Relaxed structures from a DFT study of Rh(EtCp)(CO)2 adsorbed on Rh(111)

They can include metastable forms and reference structures, such as a clean host or a free molecule. Learned potentials proposed many of the starting structures, and made any amorphous part.

A slab (C9H9O2Rh101), relaxed in rev-vdW-DF2 with the first 50 atoms held:
121
Lattice="13.4753 0 0 -6.7377 11.67 0 0 0 25" pbc="T T F"
Rh 0 1.556 6
Rh 2.695 1.556 6
Rh 5.39 1.556 6
Rh 8.085 1.556 6
Rh 10.78 1.556 6
Rh -1.347 3.89 6
Rh 1.348 3.89 6
Rh 4.043 3.89 6
Rh 6.738 3.89 6
Rh 9.433 3.89 6
Rh -2.695 6.224 6
Rh 0 6.224 6
Rh 2.695 6.224 6
Rh 5.39 6.224 6
Rh 8.085 6.224 6
Rh -4.043 8.558 6
Rh -1.347 8.558 6
Rh 1.348 8.558 6
Rh 4.043 8.558 6
Rh 6.738 8.558 6
Rh -5.39 10.892 6
Rh -2.695 10.892 6
Rh 0 10.892 6
Rh 2.695 10.892 6
Rh 5.39 10.892 6
Rh 1.348 0.778 8.2
Rh 4.043 0.778 8.2
Rh 6.738 0.778 8.2
Rh 9.433 0.778 8.2
Rh 12.128 0.778 8.2
Rh 0 3.112 8.2
Rh 2.695 3.112 8.2
Rh 5.39 3.112 8.2
Rh 8.085 3.112 8.2
Rh 10.78 3.112 8.2
Rh -1.347 5.446 8.2
Rh 1.348 5.446 8.2
Rh 4.043 5.446 8.2
Rh 6.738 5.446 8.2
Rh 9.433 5.446 8.2
Rh -2.695 7.78 8.2
Rh 0 7.78 8.2
Rh 2.695 7.78 8.2
Rh 5.39 7.78 8.2
Rh 8.085 7.78 8.2
Rh -4.043 10.114 8.2
Rh -1.347 10.114 8.2
Rh 1.348 10.114 8.2
Rh 4.043 10.114 8.2
Rh 6.738 10.114 8.2
Rh 0.001 0.003 10.356
Rh -1.346 2.342 10.356
Rh 1.347 2.342 10.357
Rh 4.04 2.337 10.36
Rh 6.737 2.334 10.357
Rh 9.434 2.336 10.356
Rh -2.694 4.679 10.357
Rh -0.001 4.679 10.364
Rh 2.694 4.679 10.359
Rh 5.389 4.671 10.36
Rh 8.085 4.671 10.357
Rh -4.04 7.007 10.358
Rh -1.341 7.007 10.371
Rh 1.341 7.009 10.369
Rh 4.038 7.006 10.361
Rh 6.737 7.006 10.356
Rh -5.384 9.338 10.361
Rh -2.672 9.325 10.398
Rh -0.001 9.333 10.375
Rh 2.676 9.328 10.392
Rh 5.384 9.338 10.36
Rh -4.038 11.668 10.363
Rh -1.347 11.664 10.36
Rh 1.345 11.664 10.357
Rh 4.037 11.668 10.36
Rh 0.001 1.56 12.529
Rh 2.691 1.567 12.53
Rh 5.389 1.568 12.527
Rh 8.09 1.569 12.527
Rh 10.787 1.571 12.528
Rh -1.345 3.897 12.53
Rh 1.347 3.894 12.523
Rh 4.045 3.892 12.53
Rh 6.739 3.893 12.527
Rh 9.429 3.888 12.522
Rh -2.719 6.219 12.532
Rh 0.004 6.203 12.529
Rh 2.718 6.218 12.533
Rh 5.396 6.224 12.529
Rh 8.078 6.223 12.527
Rh -4.067 8.559 12.531
Rh 4.071 8.561 12.53
Rh 6.739 8.562 12.528
Rh -5.396 10.902 12.528
Rh -2.707 10.921 12.531
Rh -0.003 10.938 12.523
Rh 2.718 10.929 12.528
Rh 5.401 10.903 12.528
Rh -1.389 8.571 12.747
Rh 1.393 8.587 12.716
C -1.47 8.913 14.648
C 1.466 9.055 14.58
Rh 0.065 7.507 14.825
H -1.791 4.325 14.969
H 0.936 4.59 15.203
H -3.333 6.342 15.185
O 1.984 9.743 15.389
O -2.033 9.536 15.479
H 9.394 4.841 15.772
C 0.611 5.465 15.765
C -1.918 4.864 15.933
C 10.202 5.561 15.965
C -0.74 5.756 16.145
H 2.532 6.571 16.127
C 1.453 6.506 16.26
H -1.882 4.076 16.709
H -3.47 6.038 16.937
C -0.706 6.984 16.904
C 0.633 7.432 16.999
H -1.573 7.493 17.317
H 0.977 8.336 17.494

A slab (C9H9O2Rh101), relaxed in rev-vdW-DF2 with the first 50 atoms held:
121
Lattice="13.4753 0 0 -6.7377 11.67 0 0 0 25" pbc="T T F"
Rh 0 1.556 6
Rh 2.695 1.556 6
Rh 5.39 1.556 6
Rh 8.085 1.556 6
Rh 10.78 1.556 6
Rh -1.347 3.89 6
Rh 1.348 3.89 6
Rh 4.043 3.89 6
Rh 6.738 3.89 6
Rh 9.433 3.89 6
Rh -2.695 6.224 6
Rh 0 6.224 6
Rh 2.695 6.224 6
Rh 5.39 6.224 6
Rh 8.085 6.224 6
Rh -4.043 8.558 6
Rh -1.347 8.558 6
Rh 1.348 8.558 6
Rh 4.043 8.558 6
Rh 6.738 8.558 6
Rh -5.39 10.892 6
Rh -2.695 10.892 6
Rh 0 10.892 6
Rh 2.695 10.892 6
Rh 5.39 10.892 6
Rh 1.348 0.778 8.2
Rh 4.043 0.778 8.2
Rh 6.738 0.778 8.2
Rh 9.433 0.778 8.2
Rh 12.128 0.778 8.2
Rh 0 3.112 8.2
Rh 2.695 3.112 8.2
Rh 5.39 3.112 8.2
Rh 8.085 3.112 8.2
Rh 10.78 3.112 8.2
Rh -1.347 5.446 8.2
Rh 1.348 5.446 8.2
Rh 4.043 5.446 8.2
Rh 6.738 5.446 8.2
Rh 9.433 5.446 8.2
Rh -2.695 7.78 8.2
Rh 0 7.78 8.2
Rh 2.695 7.78 8.2
Rh 5.39 7.78 8.2
Rh 8.085 7.78 8.2
Rh -4.043 10.114 8.2
Rh -1.347 10.114 8.2
Rh 1.348 10.114 8.2
Rh 4.043 10.114 8.2
Rh 6.738 10.114 8.2
Rh 2.694 0.005 10.361
Rh 5.386 0.004 10.36
Rh -1.348 2.334 10.357
Rh 1.352 2.339 10.357
Rh 6.732 2.335 10.359
Rh 9.43 2.333 10.359
Rh 4.04 2.358 10.397
Rh 0.006 4.67 10.359
Rh 2.698 4.669 10.375
Rh 5.382 4.671 10.369
Rh 8.075 4.663 10.359
Rh 10.777 4.668 10.359
Rh -1.345 6.999 10.362
Rh 1.365 6.989 10.393
Rh 4.04 6.994 10.369
Rh 6.728 6.997 10.362
Rh 9.425 6.999 10.356
Rh -2.698 9.335 10.356
Rh 0.001 9.329 10.361
Rh 2.694 9.33 10.361
Rh 5.381 9.329 10.358
Rh 8.079 9.331 10.355
Rh 1.344 11.668 10.356
Rh 4.04 11.668 10.36
Rh 6.736 11.667 10.358
Rh -0.009 1.543 12.527
Rh 2.676 1.522 12.533
Rh 5.399 1.529 12.529
Rh 8.091 1.548 12.526
Rh 10.779 1.552 12.528
Rh -1.359 3.884 12.527
Rh 1.309 3.863 12.522
Rh 6.755 3.874 12.534
Rh 9.434 3.886 12.529
Rh -2.709 6.221 12.53
Rh -0.038 6.221 12.528
Rh 5.41 6.233 12.521
Rh 8.08 6.224 12.523
Rh -4.045 8.555 12.528
Rh -1.36 8.559 12.528
Rh 1.335 8.579 12.532
Rh 4.039 8.58 12.538
Rh 6.737 8.553 12.522
Rh -5.399 10.878 12.529
Rh -2.699 10.878 12.529
Rh -0.003 10.889 12.529
Rh 2.694 10.895 12.531
Rh 5.391 10.89 12.529
Rh 4.045 3.838 12.732
Rh 2.65 6.249 12.724
C 3.725 3.6 14.623
C 2.252 6.086 14.607
Rh 4.271 5.603 14.816
H 6.663 2.954 15.091
H 5.807 8.167 15.292
O 3.411 2.807 15.443
H 7.262 5.894 15.369
O 1.405 6.195 15.424
C 6.293 6.044 15.843
C 5.528 7.246 15.8
H 7.997 3.693 16.007
C 7.085 3.086 16.104
H 7.382 2.092 16.466
C 4.323 7.021 16.545
C 5.579 5.075 16.633
H 3.52 7.742 16.686
C 6.065 3.721 17.045
C 4.359 5.694 17.068
H 5.197 3.057 17.178
H 3.59 5.221 17.674
H 6.514 3.839 18.049

A slab (C9H9O2Rh101), relaxed in rev-vdW-DF2 with the first 50 atoms held:
121
Lattice="13.4753 0 0 -6.7377 11.67 0 0 0 25" pbc="T T F"
Rh 0 1.556 6
Rh 2.695 1.556 6
Rh 5.39 1.556 6
Rh 8.085 1.556 6
Rh 10.78 1.556 6
Rh -1.347 3.89 6
Rh 1.348 3.89 6
Rh 4.043 3.89 6
Rh 6.738 3.89 6
Rh 9.433 3.89 6
Rh -2.695 6.224 6
Rh 0 6.224 6
Rh 2.695 6.224 6
Rh 5.39 6.224 6
Rh 8.085 6.224 6
Rh -4.043 8.558 6
Rh -1.347 8.558 6
Rh 1.348 8.558 6
Rh 4.043 8.558 6
Rh 6.738 8.558 6
Rh -5.39 10.892 6
Rh -2.695 10.892 6
Rh 0 10.892 6
Rh 2.695 10.892 6
Rh 5.39 10.892 6
Rh 1.348 0.778 8.2
Rh 4.043 0.778 8.2
Rh 6.738 0.778 8.2
Rh 9.433 0.778 8.2
Rh 12.128 0.778 8.2
Rh 0 3.112 8.2
Rh 2.695 3.112 8.2
Rh 5.39 3.112 8.2
Rh 8.085 3.112 8.2
Rh 10.78 3.112 8.2
Rh -1.347 5.446 8.2
Rh 1.348 5.446 8.2
Rh 4.043 5.446 8.2
Rh 6.738 5.446 8.2
Rh 9.433 5.446 8.2
Rh -2.695 7.78 8.2
Rh 0 7.78 8.2
Rh 2.695 7.78 8.2
Rh 5.39 7.78 8.2
Rh 8.085 7.78 8.2
Rh -4.043 10.114 8.2
Rh -1.347 10.114 8.2
Rh 1.348 10.114 8.2
Rh 4.043 10.114 8.2
Rh 6.738 10.114 8.2
Rh 8.085 0.002 10.355
Rh -1.349 2.336 10.359
Rh 1.348 2.334 10.358
Rh 4.044 2.337 10.357
Rh 6.739 2.342 10.355
Rh 9.432 2.341 10.356
Rh -2.695 4.677 10.356
Rh 0 4.671 10.359
Rh 2.696 4.671 10.36
Rh 5.391 4.68 10.359
Rh 8.085 4.68 10.364
Rh -1.35 7.007 10.359
Rh 1.349 7.005 10.357
Rh 4.047 7.006 10.361
Rh 6.743 7.008 10.37
Rh 9.427 7.007 10.369
Rh -2.717 9.326 10.398
Rh -0.006 9.337 10.361
Rh 2.701 9.338 10.361
Rh 5.409 9.327 10.392
Rh 8.085 9.334 10.375
Rh -4.044 11.664 10.358
Rh -1.353 11.668 10.361
Rh 4.047 11.668 10.362
Rh 6.739 11.664 10.359
Rh 0 1.569 12.527
Rh 2.702 1.57 12.527
Rh 5.398 1.569 12.529
Rh 8.087 1.559 12.528
Rh 10.776 1.569 12.529
Rh -1.343 3.89 12.529
Rh 1.351 3.893 12.528
Rh 4.045 3.89 12.53
Rh 6.739 3.892 12.521
Rh 9.434 3.891 12.52
Rh -2.668 6.214 12.532
Rh 0.009 6.223 12.528
Rh 2.693 6.223 12.531
Rh 5.371 6.215 12.54
Rh 8.09 6.203 12.524
Rh -1.319 8.561 12.53
Rh 1.35 8.561 12.529
Rh 4.02 8.558 12.531
Rh -5.385 10.94 12.522
Rh -2.675 10.925 12.532
Rh 0.01 10.902 12.529
Rh 2.688 10.902 12.528
Rh 5.374 10.926 12.528
Rh -4.001 8.58 12.728
Rh 6.693 8.585 12.723
C -3.904 8.964 14.617
C 6.642 9.038 14.611
Rh 8.051 7.534 14.814
H 8.41 4.489 15.045
H -2.43 6.101 14.972
O -3.331 9.587 15.442
O 6.111 9.737 15.403
C 8.257 5.388 15.641
H 6.019 5.535 15.739
H 10.737 3.825 15.952
C 6.993 5.932 16.019
C -2.711 6.006 16.047
C 9.29 6.22 16.191
H -1.171 4.519 16.41
C -2.258 4.626 16.535
H -2.17 6.809 16.571
C 7.237 7.07 16.868
C 8.636 7.242 16.98
H 6.475 7.705 17.312
H -4.328 8.033 17.524
H -2.503 4.474 17.596

A slab (C9H9O2Rh101), relaxed in rev-vdW-DF2 with the first 50 atoms held:
121
Lattice="13.4753 0 0 -6.7377 11.67 0 0 0 25" pbc="T T F"
Rh 0 1.556 6
Rh 2.695 1.556 6
Rh 5.39 1.556 6
Rh 8.085 1.556 6
Rh 10.78 1.556 6
Rh -1.347 3.89 6
Rh 1.348 3.89 6
Rh 4.043 3.89 6
Rh 6.738 3.89 6
Rh 9.433 3.89 6
Rh -2.695 6.224 6
Rh 0 6.224 6
Rh 2.695 6.224 6
Rh 5.39 6.224 6
Rh 8.085 6.224 6
Rh -4.043 8.558 6
Rh -1.347 8.558 6
Rh 1.348 8.558 6
Rh 4.043 8.558 6
Rh 6.738 8.558 6
Rh -5.39 10.892 6
Rh -2.695 10.892 6
Rh 0 10.892 6
Rh 2.695 10.892 6
Rh 5.39 10.892 6
Rh 1.348 0.778 8.2
Rh 4.043 0.778 8.2
Rh 6.738 0.778 8.2
Rh 9.433 0.778 8.2
Rh 12.128 0.778 8.2
Rh 0 3.112 8.2
Rh 2.695 3.112 8.2
Rh 5.39 3.112 8.2
Rh 8.085 3.112 8.2
Rh 10.78 3.112 8.2
Rh -1.347 5.446 8.2
Rh 1.348 5.446 8.2
Rh 4.043 5.446 8.2
Rh 6.738 5.446 8.2
Rh 9.433 5.446 8.2
Rh -2.695 7.78 8.2
Rh 0 7.78 8.2
Rh 2.695 7.78 8.2
Rh 5.39 7.78 8.2
Rh 8.085 7.78 8.2
Rh -4.043 10.114 8.2
Rh -1.347 10.114 8.2
Rh 1.348 10.114 8.2
Rh 4.043 10.114 8.2
Rh 6.738 10.114 8.2
Rh -0.001 0.003 10.357
Rh 2.698 0.004 10.359
Rh 5.394 0.006 10.369
Rh 8.078 0.006 10.37
Rh 10.776 0.004 10.361
Rh 1.353 2.336 10.361
Rh 4.063 2.324 10.396
Rh 6.739 2.332 10.375
Rh 9.413 2.326 10.394
Rh 12.122 2.336 10.361
Rh 0 4.67 10.355
Rh 2.699 4.667 10.362
Rh 5.391 4.662 10.36
Rh 8.083 4.662 10.357
Rh 10.775 4.666 10.361
Rh -4.042 7.004 10.357
Rh -1.346 7.01 10.354
Rh 1.346 7.01 10.356
Rh 4.041 7.005 10.359
Rh 6.737 7.002 10.357
Rh -5.39 9.339 10.359
Rh -2.695 9.346 10.355
Rh 0 9.348 10.364
Rh 2.694 9.347 10.36
Rh 5.39 9.339 10.36
Rh 0.001 1.559 12.529
Rh 2.67 1.557 12.53
Rh 10.806 1.559 12.531
Rh -1.337 3.9 12.529
Rh 1.341 3.899 12.527
Rh 4.028 3.922 12.529
Rh 6.739 3.938 12.522
Rh 9.455 3.926 12.531
Rh -2.688 6.238 12.529
Rh 0.002 6.227 12.528
Rh 2.69 6.236 12.529
Rh 5.389 6.237 12.527
Rh 8.091 6.238 12.527
Rh -4.043 8.556 12.528
Rh -1.347 8.558 12.519
Rh 1.348 8.562 12.521
Rh 4.045 8.56 12.53
Rh 6.739 8.561 12.528
Rh -5.396 10.891 12.53
Rh -2.72 10.88 12.537
Rh -0.001 10.871 12.524
Rh 2.716 10.885 12.535
Rh 5.396 10.892 12.53
Rh 5.353 1.577 12.727
Rh 8.135 1.585 12.723
C 5.248 1.967 14.614
C 8.177 2.036 14.613
Rh 6.765 0.533 14.813
H -0.385 9.167 15.049
H -2.98 10.78 14.984
O 4.675 2.593 15.437
O 8.705 2.733 15.408
C -0.211 10.062 15.644
H 2.03 10.166 15.729
C 1.066 10.582 16.014
H -2.732 8.548 16.073
C -2.704 10.731 16.062
C -1.225 10.916 16.199
H -4.28 9.304 16.501
H -3.225 11.571 16.547
C -3.19 9.388 16.617
C 7.587 0.056 16.862
C 6.191 0.255 16.983
H 8.364 0.678 17.299
H 5.699 1.056 17.529
H -2.945 9.281 17.684
